Relaxed surfaces of Ba2PbTiO6 (Amm2)

Miller indices refer to the conventional cell with roughly a = 8.2 Å, b = 5.9 Å, c = 5.9 Å. A slab's termination, or an adsorbate's site, needn't be the most stable one. Unless it was free, the lattice is the bulk crystal's, which may come from another functional.

A (100) slab (4 Ba, 12 O, 2 Pb and 2 Ti atoms), relaxed in r2SCAN with the first 10 atoms held:
20
Lattice="4.2299 0 0 -0.0439 4.2297 0 0 0 30.0016" pbc="T T F"
Ti 4.079 0.149 11.98
O -0.002 1.971 11.98
O 2.215 4.211 11.98
Ba 2.053 2.154 13.943
O 0.048 4.139 13.88
O -0.008 2.096 16.059
Pb -0.032 4.218 16.059
O 2.09 4.216 16.059
Ba 2.053 2.154 18.175
O 0.048 4.139 18.238
Pb -0.027 4.213 7.908
O -0.015 2.095 8.029
O 2.091 4.223 8.029
Ba 2.066 2.142 9.989
O 0.034 4.152 10.072
Ti 4.09 0.139 20.192
O -0.015 1.992 20.171
O 2.193 4.224 20.171
Ba 1.983 2.223 21.939
O 0.068 4.119 22.027
